Relaxed point defects in YGa2 (P6/mmm)

Each is one defect in a periodic cell, named by the atoms that it adds and removes. Nearby atoms may have rearranged, and its site needn't be the most stable one. Unless it was free, the lattice is the bulk crystal's, which may come from another functional.

Te in place of one Y atom (Ga32TeY15), relaxed in r2SCAN:
48
Lattice="-6.2637 3.6163 -8.2704 2.0879 -10.849 0 4.1758 -21.698 16.5408" pbc="T T T"
Ga -4.176 -2.41 -6.265
Ga -4.175 -4.797 -6.037
Y -2.088 -3.616 -4.135
Y -4.182 -0.011 -4.135
Ga -2.109 -1.218 -2.233
Ga -0.01 -9.638 -2.138
Ga -2.087 -6.026 -2.073
Ga -4.175 -4.821 -2.073
Ga -2.089 -13.26 -2.005
Ga -2.085 -8.44 -2.043
Y -2.119 -10.846 0
Y -0.018 -7.207 0
Y -2.104 -3.645 0
Te 0 0 0
Ga -2.089 -13.26 2.005
Ga -2.085 -8.44 2.043
Ga 0.001 -4.822 2.005
Ga 0.001 -16.875 2.073
Ga -2.088 -15.67 2.073
Ga -0.01 -9.638 2.138
Ga 2.087 -13.285 2.233
Ga -0.021 -12.067 2.233
Y 0 -14.465 4.135
Y -2.094 -10.86 4.135
Y 0.006 -7.222 4.135
Y 2.088 -10.849 4.163
Ga 0.021 -16.863 6.037
Ga -2.087 -15.646 6.037
Ga 0.01 -19.293 6.132
Ga 2.085 -20.491 6.228
Ga 2.088 -13.261 6.197
Ga -0.001 -12.055 6.197
Ga -0.001 -24.108 6.265
Ga 2.089 -15.671 6.265
Y 0.018 -21.724 8.27
Y 2.119 -18.085 8.27
Y 0.016 -14.437 8.27
Y 2.088 -10.849 8.27
Ga 4.175 -24.11 10.344
Ga 2.087 -22.904 10.344
Ga 2.085 -20.491 10.313
Ga 2.089 -15.671 10.275
Ga 0.01 -19.293 10.409
Ga 2.109 -27.712 10.503
Y 4.176 -21.698 12.378
Y 2.094 -18.071 12.406
Ga 4.175 -24.134 14.308
Ga 4.176 -26.52 14.536

Te in place of one Ga atom (Ga31TeY16), relaxed in r2SCAN:
48
Lattice="-6.2637 3.6163 -8.2704 2.0879 -10.849 0 4.1758 -21.698 16.5408" pbc="T T T"
Te -4.169 -4.826 -6.203
Ga -4.184 -2.174 -6.203
Y -2.084 -10.834 -4.108
Ga -2.086 -13.264 -2.107
Ga -2.088 -8.436 -2.06
Ga -2.094 -6.024 -2.11
Ga -4.176 -4.821 -2.066
Ga -2.084 -1.208 -2.068
Ga 0.005 -9.643 -2.029
Y -2.099 -10.859 -0.027
Y -0.039 -7.21 -0.003
Y -2.095 -3.618 -0.017
Y 0 -0.046 -0.001
Ga -0.035 -16.856 2.068
Ga -2.101 -15.663 2.068
Ga -2.082 -13.27 2.068
Ga 2.089 -13.271 2.068
Ga 0.009 -12.11 2.068
Ga -0.209 -9.755 2.068
Ga -2.134 -8.388 2.068
Ga -0.067 -4.807 2.068
Y 2.049 -18.059 4.138
Y 2.088 -10.895 4.136
Y -0.011 -21.708 4.162
Y -0.007 -14.467 4.152
Ga 0.001 -24.113 6.242
Ga 2.092 -20.492 6.164
Ga 0 -19.285 6.196
Ga -0.006 -16.873 6.245
Ga -2.088 -15.67 6.201
Ga 2.086 -15.671 6.196
Ga 2.089 -13.26 6.203
Ga 0.004 -12.057 6.203
Y 0.004 -21.683 8.243
Y 2.104 -18.091 8.243
Y 0.04 -14.443 8.269
Y 2.085 -10.842 8.253
Ga 2.302 -27.849 10.338
Ga 4.186 -24.104 10.338
Ga 2.14 -22.884 10.338
Ga 2.1 -20.493 10.338
Ga 0 -19.355 10.338
Ga 2.147 -15.636 10.338
Y 4.192 -28.94 12.433
Y 2.128 -25.292 12.407
Y 4.173 -21.691 12.423
Ga 4.174 -26.52 14.48
Ga 4.177 -24.109 14.473
